Relaxed surfaces of Sb4Se3 (R-3m)

Miller indices refer to the conventional cell with roughly a = 4.2 Å, c = 85.4 Å. A slab's termination, or an adsorbate's site, needn't be the most stable one. Unless it was free, the lattice is the bulk crystal's, which may come from another functional.

A (0001) slab with Se3 beyond the crystal's formula (12 Sb and 12 Se atoms), relaxed in r2SCAN+rVV10:
24
Lattice="4.1201 0 0 -2.06 3.5681 0 0 0 57.4533" pbc="T T F"
Se 0 0 7.134
Sb 2.06 1.189 8.626
Se 0 2.379 10.475
Sb 0 0 12.308
Se 2.06 1.189 13.815
Se 0 2.379 16.556
Sb 0 0 18.039
Se 2.06 1.189 19.902
Sb 0 2.379 21.698
Se 0 0 23.225
Sb 2.06 1.189 25.845
Sb 0 2.379 27.44
Sb 0 0 30.013
Sb 2.06 1.189 31.608
Se 0 2.379 34.229
Sb 0 0 35.755
Se 2.06 1.189 37.551
Sb 0 2.379 39.414
Se 0 0 40.897
Se 2.06 1.189 43.638
Sb 0 2.379 45.145
Se 0 0 46.978
Sb 2.06 1.189 48.827
Se 0 2.379 50.319

A (0001) slab (8 Sb and 6 Se atoms), relaxed in r2SCAN+rVV10:
14
Lattice="4.1201 0 0 -2.06 3.5681 0 0 0 38.6106" pbc="T T F"
Se 0 0 7.15
Sb 2.06 1.189 8.627
Se 0 2.379 10.483
Sb 0 0 12.284
Se 2.06 1.189 13.809
Sb 0 2.379 16.427
Sb 0 0 18.021
Sb 2.06 1.189 20.589
Sb 0 2.379 22.184
Se 0 0 24.801
Sb 2.06 1.189 26.326
Se 0 2.379 28.127
Sb 0 0 29.984
Se 2.06 1.189 31.46

A (0001) slab (8 Sb and 6 Se atoms), relaxed in r2SCAN+rVV10:
14
Lattice="4.1201 0 0 -2.06 3.5681 0 0 0 38.8337" pbc="T T F"
Sb 0 0 7.116
Sb 2.06 1.189 8.716
Se 0 2.379 11.365
Sb 0 0 12.889
Se 2.06 1.189 14.703
Sb 0 2.379 16.55
Se 0 0 18.041
Se 2.06 1.189 20.792
Sb 0 2.379 22.284
Se 0 0 24.13
Sb 2.06 1.189 25.945
Se 0 2.379 27.469
Sb 0 0 30.118
Sb 2.06 1.189 31.718

A (0001) slab with Sb4 beyond the crystal's formula (12 Sb and 6 Se atoms), relaxed in r2SCAN+rVV10:
18
Lattice="4.1201 0 0 -2.06 3.5681 0 0 0 47.1009" pbc="T T F"
Sb 0 0 7.167
Sb 2.06 1.189 8.761
Sb 0 2.379 11.335
Sb 0 0 12.927
Se 2.06 1.189 15.514
Sb 0 2.379 17.039
Se 0 0 18.831
Sb 2.06 1.189 20.687
Se 0 2.379 22.167
Se 0 0 24.934
Sb 2.06 1.189 26.414
Se 0 2.379 28.27
Sb 0 0 30.062
Se 2.06 1.189 31.587
Sb 0 2.379 34.174
Sb 0 0 35.766
Sb 2.06 1.189 38.34
Sb 0 2.379 39.934
